Relaxed crystal structures

(CH3NH3)2ZnBr4 (Cmce), relaxed in HSE06+D3:
{"group": "Cmce", "cell": {"a": 7.533, "b": 19.343, "c": 7.594}, "sites": [["N", "8f", 0, 0.1125, 0.4787], ["H", "8f", 0, 0.1096, 0.3429], ["H", "8f", 0, 0.1858, 0.6811], ["H", "16g", 0.1089, 0.0865, 0.526], ["H", "16g", 0.1181, 0.2102, 0.4875], ["Zn", "4a", 0, 0, 0], ["C", "8f", 0, 0.1849, 0.538], ["Br", "8e", 0.25, 0.4841, 0.25], ["Br", "8f", 0, 0.1286, 0.0432]]}

(CH3NH3)2CdI4 (Cmce), relaxed in HSE06+D3:
{"group": "Cmce", "cell": {"a": 8.282, "b": 20.33, "c": 8.449}, "sites": [["N", "8f", 0, 0.109, 0.4675], ["H", "8f", 0, 0.114, 0.3455], ["H", "8f", 0, 0.1658, 0.6744], ["H", "16g", 0.0993, 0.0821, 0.5], ["H", "16g", 0.1076, 0.2002, 0.5115], ["Cd", "4a", 0, 0, 0], ["C", "8f", 0, 0.1735, 0.547], ["I", "8e", 0.25, 0.4764, 0.25], ["I", "8f", 0, 0.1405, 0.0585]]}

(CH3NH3)2HgI4 (Cmce), relaxed in HSE06+D3:
{"group": "Cmce", "cell": {"a": 8.464, "b": 20.027, "c": 8.551}, "sites": [["N", "8f", 0, 0.1053, 0.4673], ["H", "8f", 0, 0.1095, 0.3468], ["H", "8f", 0, 0.1647, 0.6689], ["H", "16g", 0.0973, 0.0784, 0.5011], ["H", "16g", 0.1053, 0.1983, 0.5064], ["Hg", "4a", 0, 0, 0], ["C", "8f", 0, 0.1715, 0.5427], ["I", "8e", 0.25, 0.475, 0.25], ["I", "8f", 0, 0.1406, 0.062]]}

(NH4)2HgCl4 (Cmce), relaxed in HSE06+D3:
{"group": "Cmce", "cell": {"a": 7.624, "b": 15.579, "c": 7.613}, "sites": [["N", "8f", 0, 0.1404, 0.4936], ["H", "8f", 0, 0.1339, 0.3589], ["H", "8f", 0, 0.2049, 0.523], ["H", "16g", 0.1083, 0.1118, 0.5483], ["Hg", "4a", 0, 0, 0], ["Cl", "8e", 0.25, 0.4698, 0.25], ["Cl", "8f", 0, 0.1579, 0.076]]}

(CH3NH3)2HgCl4 (Cmce), relaxed in HSE06+D3:
{"group": "Cmce", "cell": {"a": 7.771, "b": 18.641, "c": 7.552}, "sites": [["N", "8f", 0, 0.1081, 0.4839], ["H", "8f", 0, 0.1088, 0.3471], ["H", "8f", 0, 0.1784, 0.7], ["H", "16g", 0.1056, 0.0804, 0.5288], ["H", "16g", 0.1143, 0.2093, 0.5102], ["Hg", "4a", 0, 0, 0], ["C", "8f", 0, 0.1815, 0.5563], ["Cl", "8e", 0.25, 0.4768, 0.25], ["Cl", "8f", 0, 0.1317, 0.0667]]}

(CH3NH3)2CdBr4 (Cmce), relaxed in HSE06+D3:
{"group": "Cmce", "cell": {"a": 7.776, "b": 19.598, "c": 7.828}, "sites": [["N", "8f", 0, 0.1115, 0.4756], ["H", "8f", 0, 0.1136, 0.3434], ["H", "8f", 0, 0.1761, 0.6887], ["H", "16g", 0.1056, 0.0845, 0.5155], ["H", "16g", 0.1144, 0.2072, 0.5075], ["Cd", "4a", 0, 0, 0], ["C", "8f", 0, 0.1805, 0.5503], ["Br", "8e", 0.25, 0.4787, 0.25], ["Br", "8f", 0, 0.1354, 0.0578]]}

(CH3NH3)2HgBr4 (Cmce), relaxed in HSE06+D3:
{"group": "Cmce", "cell": {"a": 8.013, "b": 19.234, "c": 7.961}, "sites": [["N", "8f", 0, 0.1071, 0.4753], ["H", "8f", 0, 0.1095, 0.3455], ["H", "8f", 0, 0.1721, 0.6861], ["H", "16g", 0.1026, 0.0797, 0.5147], ["H", "16g", 0.111, 0.2046, 0.5087], ["Hg", "4a", 0, 0, 0], ["C", "8f", 0, 0.1772, 0.5501], ["Br", "8e", 0.25, 0.4766, 0.25], ["Br", "8f", 0, 0.136, 0.063]]}

(CH3NH3)2ZnCl4 (Cmce), relaxed in HSE06+D3:
{"group": "Cmce", "cell": {"a": 7.144, "b": 18.936, "c": 7.118}, "sites": [["N", "8f", 0, 0.1134, 0.4837], ["H", "8f", 0, 0.108, 0.3393], ["H", "8f", 0, 0.1924, 0.6888], ["H", "16g", 0.1147, 0.0876, 0.537], ["H", "16g", 0.1243, 0.2131, 0.4791], ["Zn", "4a", 0, 0, 0], ["C", "8f", 0, 0.1883, 0.5366], ["Cl", "8e", 0.25, 0.4869, 0.25], ["Cl", "8f", 0, 0.1241, 0.0388]]}
